Relaxed surfaces of TeS2K6 (Immm)

Miller indices refer to the conventional cell with roughly a = 5.4 Å, b = 16.2 Å, c = 7.7 Å. A slab's termination, or an adsorbate's site, needn't be the most stable one. Unless it was free, the lattice is the bulk crystal's, which may come from another functional.

A (101) slab (18 K, 6 S and 3 Te atoms), relaxed in r2SCAN:
27
Lattice="9.3756 0 0 -4.6272 8.1542 0 0 0 26.7651" pbc="T T F"
K 4.958 2.693 7.884
K -0.105 5.641 7.884
K 4.623 7.938 7.886
Te 1.563 2.684 8.71
S 6.23 0.005 9.035
S -3.07 5.421 9.035
K 3.203 5.501 9.965
K 7.727 2.699 10.132
K -1.466 8.053 10.132
K 6.16 0.108 12.246
K -2.946 5.41 12.246
K 1.495 2.567 12.295
S 7.817 2.69 13.383
Te 3.149 5.408 13.383
S -1.519 8.126 13.383
K 0.055 0.095 14.47
K 4.766 2.554 14.519
K -0.131 5.406 14.519
K 7.765 2.763 16.633
K -1.429 8.117 16.633
K 3.095 5.315 16.8
S 4.696 2.657 17.73
S -0.007 5.396 17.73
Te 4.735 8.132 18.055
K 1.676 2.878 18.879
K 6.403 5.175 18.881
K 1.341 8.123 18.881

A (031) slab (18 K, 6 S and 3 Te atoms), relaxed in r2SCAN:
27
Lattice="5.4338 0 0 2.7169 14.126 0 0 0 26.8167" pbc="T T F"
K 2.717 4.452 7.809
K 5.434 9.704 7.887
K 5.434 0.066 8.105
Te 5.434 6.305 8.83
S 2.717 11.11 8.988
S 2.717 1.569 9.097
K 5.434 12.642 9.995
K 2.717 8.018 10.111
K 5.434 3.059 10.216
K 2.717 10.907 12.198
K 2.717 1.813 12.304
K 5.434 6.331 12.388
S 5.434 3.272 13.43
S 2.717 7.879 13.386
Te 5.434 12.639 13.408
K 2.717 4.821 14.429
K 5.434 9.339 14.513
K 5.434 0.245 14.619
K 2.717 8.093 16.6
K 5.434 3.134 16.706
K 5.434 12.635 16.822
S 5.434 9.583 17.72
S 5.434 0.041 17.828
Te 2.717 4.847 17.987
K 2.717 11.086 18.712
K 2.717 1.447 18.93
K 5.434 6.7 19.007

A (051) slab (24 K, 8 S and 4 Te atoms), relaxed in r2SCAN with the first 14 atoms held:
36
Lattice="5.4338 0 0 2.7169 20.9188 0 0 0 27.9161" pbc="T T F"
K 5.434 17.544 12.195
S 5.434 11.31 12.318
K 5.434 4.759 12.535
K 2.717 13.048 12.939
Te 2.717 6.694 13.348
K 2.717 0.34 13.756
K 5.434 8.629 14.16
S 5.434 2.078 14.377
K 2.717 16.763 14.5
K 2.717 3.738 15.183
S 5.434 18.423 15.306
K 5.434 11.871 15.523
K 2.717 20.16 15.927
Te 2.717 13.806 16.335
K 5.434 6.905 7.803
K 2.717 2.568 8.574
S 2.717 8.578 8.61
K 5.434 10.118 9.186
S 5.434 4.135 9.373
K 2.717 18.427 9.579
K 2.717 5.84 10.046
Te 5.434 20.41 10.268
K 5.434 14.23 10.847
K 5.434 1.451 11.158
S 2.717 15.847 11.441
K 2.717 9.621 11.569
K 2.717 7.47 16.675
K 5.434 15.697 16.989
S 5.434 9.188 17.325
K 5.434 3.071 17.414
K 2.717 10.755 18.116
S 2.717 4.75 18.232
K 5.434 19.37 18.502
K 5.434 6.391 18.897
Te 5.434 0.219 19.297
K 2.717 2.203 20.08

A (010) slab (24 K, 8 S and 4 Te atoms), relaxed in r2SCAN:
36
Lattice="5.4338 0 0 0 15.4288 0 0 0 31.764" pbc="T T F"
Te 0 0 7.89
K 2.717 2.083 7.91
K 2.717 13.346 7.91
S 2.717 3.826 10.616
K 0 5.491 10.586
K 0 9.938 10.586
S 2.717 11.603 10.616
K 0 1.943 10.706
K 0 13.486 10.706
K 2.717 5.887 13.014
S 0 7.714 12.979
K 2.717 9.542 13.014
K 2.717 1.831 13.101
K 2.717 13.598 13.101
S 0 0 13.243
K 0 1.798 15.882
Te 2.717 3.937 15.882
K 0 5.994 15.882
K 0 9.434 15.882
Te 2.717 11.492 15.882
K 0 13.631 15.882
S 0 0 18.521
K 2.717 1.831 18.663
K 2.717 5.887 18.75
K 2.717 9.542 18.75
K 2.717 13.598 18.663
S 0 7.714 18.785
K 0 1.943 21.058
S 2.717 3.826 21.148
S 2.717 11.603 21.148
K 0 13.486 21.058
K 0 5.491 21.178
K 0 9.938 21.178
Te 0 0 23.874
K 2.717 2.083 23.854
K 2.717 13.346 23.854

A (010) slab (12 K, 4 S and 2 Te atoms), relaxed in r2SCAN:
18
Lattice="5.4338 0 0 0 7.7144 0 0 0 29.3364" pbc="T T F"
K 0 2.177 7.846
K 0 5.538 7.846
S 2.717 3.857 8.09
Te 0 0 10.54
K 2.717 2.092 10.68
K 2.717 5.622 10.68
K 0 2.015 13.436
S 2.717 3.857 13.409
K 0 5.699 13.436
S 0 0 15.928
K 2.717 1.842 15.901
K 2.717 5.872 15.901
K 0 1.765 18.656
K 0 5.95 18.656
Te 2.717 3.857 18.797
S 0 0 21.247
K 2.717 1.681 21.49
K 2.717 6.034 21.49

A (101) slab (30 K, 10 S and 5 Te atoms), relaxed in r2SCAN with the first 15 atoms held:
45
Lattice="9.3756 0 0 -4.6272 8.1542 0 0 0 35.6499" pbc="T T F"
K 0.052 0.089 14.395
K 4.772 2.557 14.543
K -0.131 5.413 14.543
K 7.728 2.809 16.665
K -1.371 8.108 16.665
K 3.073 5.277 16.812
S 4.715 2.658 17.825
S -0.016 5.412 17.825
Te 4.724 8.112 17.825
K 1.626 2.793 18.838
K 6.347 5.261 18.985
K 1.443 8.117 18.985
K 4.831 2.658 21.107
K -0.073 5.513 21.107
K 4.648 7.981 21.255
K 4.96 2.696 7.909
K -0.103 5.644 7.909
K 4.623 7.939 7.906
Te 1.562 2.682 8.725
S 6.234 0.006 9.053
S -3.072 5.425 9.053
K 3.201 5.497 9.979
K 7.725 2.707 10.15
K -1.458 8.055 10.15
K 6.159 0.109 12.261
K 1.495 2.567 12.301
K -2.945 5.411 12.261
S 7.807 2.712 13.393
Te 3.137 5.388 13.39
S -1.494 8.128 13.393
Te 1.562 2.682 22.26
S 6.268 5.358 22.257
S 1.567 8.096 22.257
K 3.204 5.503 23.349
K 7.644 2.659 23.389
K -1.46 7.961 23.389
K 6.157 0.015 25.499
K -3.026 5.363 25.499
K 1.499 2.573 25.671
S 7.771 2.645 26.597
S -1.535 8.064 26.597
Te 3.138 5.388 26.925
K 0.077 0.131 27.744
K 4.803 2.426 27.741
K -0.26 5.374 27.741

A (031) slab (30 K, 10 S and 5 Te atoms), relaxed in r2SCAN with the first 15 atoms held:
45
Lattice="5.4338 0 0 2.7169 14.126 0 0 0 35.6659" pbc="T T F"
K 2.717 4.809 14.353
K 5.434 0.232 14.612
K 5.434 9.361 14.577
K 5.434 3.113 16.629
K 2.717 8.11 16.664
K 5.434 12.662 16.888
Te 2.717 4.832 17.833
S 5.434 9.562 17.803
S 5.434 0.103 17.863
K 2.717 11.129 18.778
K 2.717 1.555 19.002
K 5.434 6.551 19.037
K 5.434 0.303 21.089
K 5.434 9.432 21.054
K 2.717 4.855 21.313
K 2.717 4.462 7.829
K 5.434 9.711 7.9
K 5.434 0.061 8.114
Te 5.434 6.318 8.843
S 2.717 11.113 9.013
S 2.717 1.562 9.085
K 5.434 12.64 10.016
K 2.717 8.023 10.134
K 5.434 3.063 10.198
K 2.717 10.906 12.223
K 2.717 1.794 12.284
K 5.434 6.357 12.407
S 5.434 3.257 13.386
S 2.717 7.9 13.412
Te 5.434 12.635 13.446
Te 2.717 11.156 22.22
S 2.717 1.765 22.253
S 5.434 6.408 22.28
K 5.434 3.307 23.259
K 2.717 7.87 23.382
K 5.434 12.885 23.443
K 2.717 1.641 25.532
K 5.434 6.601 25.468
K 2.717 11.151 25.65
S 2.717 8.103 26.581
S 5.434 12.678 26.653
Te 5.434 3.346 26.823
K 5.434 9.604 27.552
K 2.717 5.202 27.837
K 2.717 14.079 27.766
